Relaxed structures: Pm-3m Ti3AlN(100) on Pm-3m KMgF3(100)

1 cell of Ti3AlN(100) on 1 of KMgF3(100), with [001] along [010]; the film is strained by −3.9% and −3.9% in the plane and +4.2% along its normal. The learned potential PET-MAD placed the film on the substrate, for up to three pairs of terminations. DFT then relaxed up to 6 Å on each side of the interface, with the rest of the substrate held and the rest of the film rigid, and the same atoms of each slab alone.

The interface (3 Al, 15 F, 5 K, 5 Mg, 3 N and 9 Ti atoms), relaxed in r2SCAN+rVV10:
40
Lattice="3.95 0 0 0 3.95 0 0 0 44.8" pbc="T T F"
F 1.971 1.975 7.066
K 3.949 3.949 7.141
Mg 1.972 1.975 9.045
F 1.974 0 9.062
F 3.948 1.975 9.06
F 1.973 1.975 11.038
K 3.947 3.946 11.05
F 1.975 0 13.024
F 0 1.975 13.024
Mg 1.975 1.975 13.024
K 0 0 14.999
F 1.975 1.975 14.999
F 1.975 0 16.974
F 0 1.975 16.974
Mg 1.975 1.975 16.974
K 0 0 18.949
F 1.975 1.975 18.949
F 1.975 0 20.938
F 0 1.975 20.938
Mg 1.975 1.975 20.931
K 3.95 0.001 22.95
F 1.975 1.976 22.914
F 1.975 0.001 24.914
F 0 1.976 24.914
Mg 1.975 1.976 24.878
N 1.975 1.976 26.976
Ti 1.975 0.001 27.282
Ti 0 1.976 27.282
Al 0 0.002 29.241
Ti 1.975 1.976 29.249
Ti 1.976 0.002 31.412
Ti 0 1.977 31.413
N 1.975 1.977 31.37
Al 3.949 0.003 33.5
Ti 1.977 1.976 33.532
Ti 1.974 0.003 35.656
N 1.971 1.978 35.651
Ti 3.945 1.976 35.657
Al 3.949 0.004 37.722
Ti 1.973 1.979 37.738

The strained slab of Pm-3m Ti3AlN(100) alone (3 Al, 3 N and 9 Ti atoms), relaxed in r2SCAN+rVV10:
15
Lattice="3.95 0 0 0 3.95 0 0 0 24" pbc="T T F"
N 1.979 1.977 6.593
Ti 1.979 0.002 6.938
Ti 0.004 1.977 6.937
Al 0.004 0.002 8.9
Ti 1.979 1.976 8.906
N 1.979 1.977 11.033
Ti 1.98 0.002 11.059
Ti 0.004 1.976 11.059
Al 0.004 0.002 13.155
Ti 1.981 1.975 13.188
Ti 1.979 0.002 15.312
N 1.975 1.977 15.306
Ti 3.949 1.975 15.313
Al 0.004 0.003 17.377
Ti 1.978 1.978 17.394

The interface (3 Al, 15 F, 5 K, 5 Mg, 3 N and 9 Ti atoms), relaxed in r2SCAN+rVV10:
40
Lattice="3.95 0 0 0 3.95 0 0 0 44.8" pbc="T T F"
F 1.971 1.975 6.794
K 3.949 3.949 6.869
F 1.974 0 8.79
Mg 1.972 1.975 8.773
F 3.948 1.975 8.788
F 1.973 1.975 10.766
K 3.947 3.946 10.777
F 1.975 0 12.752
F 0 1.975 12.752
Mg 1.975 1.975 12.752
K 0 0 14.727
F 1.975 1.975 14.727
F 1.975 0 16.702
F 0 1.975 16.702
Mg 1.975 1.975 16.702
K 0 0 18.677
F 1.975 1.975 18.677
F 1.976 0.001 20.666
F 0.001 1.976 20.651
Mg 1.976 1.976 20.662
K 0.001 0.003 22.626
F 1.976 1.977 22.649
F 0.001 1.979 24.37
Mg 1.976 1.979 24.648
F 1.977 0.004 24.971
Ti 1.978 0.004 27.194
Al 0.004 1.979 27.332
Ti 0.004 0.004 29.327
N 1.979 0.004 29.333
Ti 1.979 1.979 29.337
Ti 1.979 0.004 31.472
Al 0.004 1.98 31.475
Ti 0.003 0.004 33.618
N 1.979 0.006 33.603
Ti 1.98 1.981 33.619
Ti 1.981 0.008 35.755
Al 0.007 1.982 35.761
Ti 0.004 0.009 37.714
Ti 1.979 1.982 37.709
N 1.98 0.006 38.067

The strained slab of Pm-3m Ti3AlN(100) alone (3 Al, 3 N and 9 Ti atoms), relaxed in r2SCAN+rVV10:
15
Lattice="3.95 0 0 0 3.95 0 0 0 24" pbc="T T F"
Ti 1.978 0.009 6.586
Al 0.003 1.983 6.595
Ti 0.003 0.008 8.66
N 1.977 0.008 8.687
Ti 1.978 1.983 8.66
Ti 1.978 0.007 10.809
Al 0.003 1.983 10.805
Ti 0.002 0.006 12.948
N 1.977 0.009 12.933
Ti 1.979 1.983 12.949
Ti 1.98 0.01 15.085
Al 0.005 1.985 15.091
Ti 0.003 0.012 17.044
Ti 1.978 1.984 17.039
N 1.979 0.009 17.397

The interface (3 Al, 15 F, 5 K, 5 Mg, 3 N and 9 Ti atoms), relaxed in r2SCAN+rVV10:
40
Lattice="3.95 0 0 0 3.95 0 0 0 44.8" pbc="T T F"
F 3.947 1.976 6.8
F 1.966 3.95 6.8
Mg 1.971 1.976 6.909
F 1.974 1.975 8.848
K 3.947 3.949 8.793
F 1.971 0.001 10.821
Mg 1.976 1.976 10.829
F 3.948 1.975 10.82
K 0 0 12.809
F 1.975 1.975 12.809
F 1.975 0 14.784
F 0 1.975 14.784
Mg 1.975 1.975 14.784
K 0 0 16.759
F 1.975 1.975 16.759
F 1.975 0 18.735
F 0 1.975 18.735
Mg 1.975 1.975 18.735
K 0 0 20.692
F 1.975 1.975 20.719
F 1.975 0.001 22.661
F 0 1.976 22.661
Mg 1.975 1.976 22.725
K 0 0.001 24.437
F 1.975 1.976 24.761
Ti 1.975 1.976 27.217
Al 0 0.002 27.479
Ti 1.975 0.002 29.399
Ti 0 1.977 29.399
N 1.975 1.977 29.372
Al 0 0.002 31.534
Ti 1.975 1.976 31.524
Ti 1.976 0.003 33.674
N 1.975 1.979 33.658
Ti 3.949 1.976 33.673
Al 0.003 0.005 35.816
Ti 1.977 1.98 35.81
Ti 1.975 0.004 37.764
Ti 0 1.982 37.769
N 1.976 1.979 38.122
